Relaxed point defects in Bi2Si2O7 (C2/m)

Each is one defect in a periodic cell, named by the atoms that it adds and removes. Nearby atoms may have rearranged, and its site needn't be the most stable one. Unless it was free, the lattice is the bulk crystal's, which may come from another functional.

One interstitial C atom (Bi16CO56Si16, charge +4), loosely relaxed in r2SCAN:
89
Lattice="5.4396 0 9.297 7.0934 9.2706 0.015 -7.0934 9.2706 -0.015" pbc="T T T"
Bi -0.047 2.842 0.04
Bi -3.489 7.472 0.001
Bi -0.147 6.414 0.144
Bi 3.322 7.484 0.218
Bi 0.01 15.53 0.472
O -5.421 10.706 0.901
O 1.684 10.755 1.029
O -2.809 9.488 1.146
O -2.1 5.877 1.238
O 1.508 8.063 1.203
O 4.247 9.42 1.167
O -2.117 12.399 1.177
O 4.725 12.488 1.156
O 0.657 4.466 1.307
O 5.045 5.814 1.272
O 0.762 13.68 1.286
O 1.8 17.236 1.502
Si 1.244 0.213 1.878
O 6.72 9.448 1.947
Si 1.229 9.486 1.965
Si -2.419 13.728 2.068
Si 4.604 13.808 2.087
O -0.368 9.681 2.217
O 3.076 4.518 2.492
Si 5.176 9.429 2.543
Si -1.972 9.503 2.575
Si 1.468 4.524 2.714
O 3.062 14.009 2.656
Si 1.448 13.772 2.771
O -2.26 8.051 3.247
O 4.906 8.038 3.345
O 0.881 15.216 3.31
O 1.914 0.314 3.371
O 1.068 5.947 3.418
O 2.072 9.446 3.352
O 5.577 13.77 3.432
O 4.925 10.725 3.493
O -1.546 13.758 3.471
O -2.407 10.705 3.6
O 1.105 12.467 3.649
O 1.102 3.229 3.662
Bi 2.557 16.768 3.698
Bi 2.913 7.49 4.433
Bi -0.673 6.458 4.507
Bi 2.589 1.986 4.727
Bi 6.255 6.473 4.728
Bi 2.717 11.093 4.65
Bi -0.946 12.13 4.819
Bi 6.12 12.143 4.871
O 8.039 7.832 5.489
O 0.879 7.827 5.604
O 4.128 3.473 5.837
O 3.476 9.102 5.808
O 0.944 10.585 5.813
O 4.13 12.92 5.812
O -0.183 4.845 5.944
O 4.135 6.136 5.857
O 7.907 10.52 5.907
O 3.741 17.72 5.924
O 7.019 4.744 5.953
O 3.593 15.494 6.206
Si 7.581 9.04 6.506
Si 0.633 9.162 6.5
Si 3.783 4.795 6.716
C 3.785 16.643 6.665
O 5.964 8.87 6.761
O -1.005 9.216 6.776
Si 3.693 13.88 6.984
O 2.203 4.773 7.141
Si 4.387 9.089 7.186
Si -2.504 9.316 7.186
O 2.168 13.736 7.437
Si 7.677 14.049 7.417
Si 7.622 4.671 7.467
O 3.942 1.299 7.807
O 8.403 8.959 7.936
O 4.127 10.531 7.892
O 4.174 16.971 7.872
O 1.301 9.125 7.977
O 7.14 3.272 8.139
O 4.677 4.735 8.107
O 7.279 12.62 8.11
O 3.97 7.852 8.184
O 4.718 14.043 8.203
O 7.322 6.041 8.296
O 7.317 15.342 8.351
Bi 1.986 11.094 9.061
Bi 8.963 11.114 9.104
Bi 5.437 11.965 9.271

One interstitial C atom (Bi16CO56Si16), loosely relaxed in r2SCAN:
89
Lattice="5.4396 0 9.297 7.0934 9.2706 0.015 -7.0934 9.2706 -0.015" pbc="T T T"
Bi -3.625 11.09 0.016
Bi 0.101 15.635 0.022
Bi -0.157 2.833 0.257
Bi -0.052 12 0.279
O 1.578 1.218 1.128
O 5.059 5.979 1.147
O -2.05 6.133 1.112
O 1.258 7.815 1.125
O 4.354 9.082 1.122
O 1.759 10.497 1.114
O 1.728 17.032 1.12
O 0.666 4.854 1.24
O -2.807 9.179 1.206
O -2.217 12.602 1.273
O 4.871 12.715 1.304
O 0.678 14.028 1.322
Si -5.82 9.111 1.923
Si 1.201 9.202 1.931
Si 4.627 4.717 2.082
Si -2.458 4.848 2.054
O 6.765 8.909 2.153
O -0.36 9.616 2.229
O 3.033 4.886 2.505
Si 5.18 9.057 2.543
O 3.057 14.263 2.497
Si -1.93 9.293 2.604
Si 1.403 4.849 2.692
Si 1.464 14.067 2.766
O 2.054 9.167 3.337
O 0.977 3.445 3.384
O -5.07 9.265 3.363
O 4.936 10.43 3.362
O -2.416 10.63 3.381
O 1.159 12.623 3.441
O 5.505 4.675 3.479
O -1.586 4.86 3.457
O 4.785 7.762 3.48
O -2.009 7.966 3.527
O 1.012 6.149 3.621
O 0.957 15.327 3.661
Bi 2.743 1.929 4.396
Bi 2.877 11.116 4.368
Bi -0.786 12.043 4.598
Bi 6.281 12.162 4.617
Bi 2.759 7.509 4.691
Bi 6.153 6.376 4.827
Bi -0.836 6.526 4.786
Bi 2.624 16.828 4.799
O 7.729 8.102 5.614
O 3.414 0.333 5.736
O 0.769 8.088 5.714
O 1.079 10.825 5.665
O 7.872 10.795 5.715
O 4.247 3.146 5.78
O 3.481 9.428 5.819
O 4.161 12.592 5.772
O -0.091 13.696 5.925
O 4.057 5.824 5.966
O 6.941 13.769 5.988
O -1.084 9.851 6.431
O 3.953 15.181 6.392
Si 7.489 9.433 6.528
Si 0.527 9.516 6.457
Si 3.809 4.408 6.719
O 5.903 9.497 6.898
Si -2.603 9.567 6.938
Si 3.779 13.618 6.944
C 3.376 16.37 7.031
O 2.224 4.24 7.132
Si 4.308 9.474 7.249
O 4.53 17.206 7.322
Si 7.685 4.379 7.414
O 2.22 13.427 7.373
Si 7.709 13.664 7.429
O 8.366 9.262 7.904
O 1.136 9.397 7.96
O 4.679 4.408 8.111
O 7.425 5.847 8.071
O 3.952 8.124 8.067
O 3.97 10.799 8.14
O 4.156 1.244 8.201
O 4.749 13.653 8.25
O 7.408 15.064 8.221
O 7.175 3.117 8.302
O 7.258 12.355 8.298
Bi 9.062 7.186 9.049
Bi 1.983 7.491 9.145
Bi 5.413 6.467 9.169
Bi 9.018 10.906 9.26

One interstitial C atom (Bi16CO56Si16, charge +1, atomic moments summing to 0.7 μB), loosely relaxed in r2SCAN:
89
Lattice="5.4396 0 9.297 7.0934 9.2706 0.015 -7.0934 9.2706 -0.015" pbc="T T T"
Bi -3.638 11.092 0.034
Bi 0.11 15.633 0.048
Bi -0.166 2.822 0.253
Bi -0.095 11.995 0.286
O 1.513 7.776 1.047
O 1.549 1.212 1.138
O 5.013 6.02 1.148
O -2.073 6.135 1.11
O 1.732 10.488 1.139
O 1.723 17.017 1.071
O 4.302 9.08 1.159
O -2.834 9.157 1.194
O 0.643 4.818 1.266
O -2.207 12.626 1.284
O 4.858 12.722 1.299
O 0.673 14.027 1.338
Si 1.262 9.132 1.91
Si 1.246 18.351 1.896
Si 4.621 4.747 2.084
Si -2.462 4.851 2.061
O 6.744 8.861 2.129
O -0.346 9.297 2.156
O 3.028 4.885 2.511
O 3.059 14.28 2.528
Si 5.17 9.046 2.56
Si -1.932 9.201 2.584
Si 1.403 4.846 2.71
Si 1.464 14.087 2.775
O 2.069 9.139 3.336
O -5.072 9.191 3.321
O 1.009 3.456 3.448
O 4.967 10.431 3.364
O -2.308 10.571 3.365
O 5.512 4.715 3.48
O -1.577 4.848 3.455
O 4.76 7.764 3.508
O -2.162 7.896 3.526
O 1.154 12.662 3.48
O 1.003 6.175 3.596
O 0.973 15.383 3.642
Bi 2.801 1.923 4.373
Bi 2.898 11.12 4.359
Bi -0.75 12.063 4.614
Bi 6.306 12.16 4.635
Bi 2.728 7.519 4.718
Bi 2.557 16.831 4.67
Bi 6.106 6.387 4.843
Bi -0.846 6.521 4.777
O 7.761 8.12 5.64
O 1.07 10.845 5.645
O 3.394 0.301 5.726
O 0.737 8.113 5.719
O 7.936 10.816 5.694
O 4.195 3.117 5.799
O 3.472 9.452 5.814
O 4.131 12.6 5.76
O 4.073 5.802 5.94
O -0.11 13.73 5.954
O 6.93 13.786 6.004
O -1.098 9.908 6.436
O 4.035 15.192 6.416
Si 0.512 9.546 6.455
Si 7.51 9.471 6.522
Si 3.796 4.409 6.72
O 5.913 9.577 6.844
Si -2.613 9.579 6.92
Si 3.773 13.611 6.947
C 3.525 16.323 7.072
O 2.219 4.277 7.159
Si 4.324 9.494 7.231
O 4.603 17.186 7.237
Si 7.677 4.415 7.442
O 2.213 13.492 7.368
Si 7.7 13.675 7.445
O 8.339 9.303 7.927
O 4 8.122 8.029
O 1.132 9.428 7.954
O 4.686 4.431 8.107
O 7.393 5.866 8.129
O 3.957 10.802 8.142
O 4.117 1.2 8.211
O 7.396 15.066 8.246
O 7.185 3.135 8.319
O 7.256 12.355 8.308
O 4.743 13.63 8.252
Bi 8.998 7.295 9.124
Bi 2 7.496 9.101
Bi 5.403 6.434 9.191
Bi 8.984 10.96 9.279

One interstitial C atom (Bi16CO56Si16, charge +3, atomic moments summing to 0.7 μB), loosely relaxed in r2SCAN:
89
Lattice="5.4396 0 9.297 7.0934 9.2706 0.015 -7.0934 9.2706 -0.015" pbc="T T T"
Bi -0.04 2.835 0.05
Bi -0.136 6.428 0.139
Bi 3.381 7.465 0.1
Bi 0.008 15.542 0.417
O -5.415 10.685 0.932
O 1.709 10.719 1.019
O -2.795 9.467 1.133
O -2.111 5.903 1.231
O 1.583 8.012 1.188
O 4.266 9.397 1.162
O -2.178 12.431 1.165
O 4.759 12.507 1.155
O 0.665 4.515 1.304
O 5.032 5.842 1.263
O 0.745 13.688 1.297
O 1.839 17.2 1.499
Si -5.822 9.433 1.868
Si 1.263 9.436 1.934
O 6.747 9.381 1.968
Si -2.441 13.76 2.065
Si 4.608 13.828 2.08
O -0.345 9.588 2.17
O 3.065 4.593 2.528
Si 5.194 9.402 2.537
Si -1.951 9.477 2.557
O 3.061 14.004 2.639
Si 1.45 4.574 2.726
Si 1.447 13.782 2.772
O -2.264 8.054 3.281
O 2.067 9.423 3.348
O 1.942 0.28 3.379
O 4.905 8.026 3.357
O 5.567 13.801 3.435
O 0.906 15.212 3.366
O 1.024 5.972 3.457
O -2.359 10.713 3.547
O 4.945 10.71 3.469
O -1.547 13.756 3.457
O 1.102 3.25 3.641
O 1.11 12.465 3.639
Bi 2.588 16.766 3.832
Bi 2.887 7.48 4.43
Bi -0.721 6.489 4.58
Bi 2.731 11.092 4.627
Bi 2.603 1.995 4.682
Bi 6.241 6.459 4.721
Bi -0.933 12.112 4.807
Bi 6.116 12.158 4.851
O 7.976 7.858 5.49
O 0.883 7.839 5.609
O 3.454 9.114 5.801
O 0.979 10.612 5.817
O 4.144 12.893 5.813
O 4.152 3.439 5.854
O 4.099 6.106 5.865
O 7.934 10.554 5.867
O 7.009 4.73 5.954
O -0.175 4.821 5.954
O 3.539 17.758 6.061
O 3.824 15.489 6.205
Si 7.562 9.094 6.489
Si 0.587 9.19 6.474
O -1.063 9.272 6.549
Si 3.784 4.761 6.724
O 5.941 8.975 6.721
Si 3.732 13.938 6.937
C 3.499 16.616 6.857
O 2.204 4.687 7.155
Si 4.369 9.129 7.174
Si -2.514 9.249 7.173
O 2.193 13.785 7.396
Si 7.679 14 7.425
Si 7.648 4.676 7.453
O 4.058 1.259 7.906
O 4.088 10.565 7.884
O 4.299 17.003 7.949
O 8.318 9.044 7.951
O 1.172 9.13 7.988
O 4.68 4.725 8.115
O 7.259 12.575 8.116
O 7.173 3.289 8.161
O 3.981 7.886 8.168
O 4.721 13.983 8.223
O 7.313 6.045 8.278
O 7.335 15.298 8.352
Bi 1.966 11.102 9.054
Bi 8.996 11.085 9.098
Bi 1.936 7.484 9.287
Bi 5.429 11.969 9.288
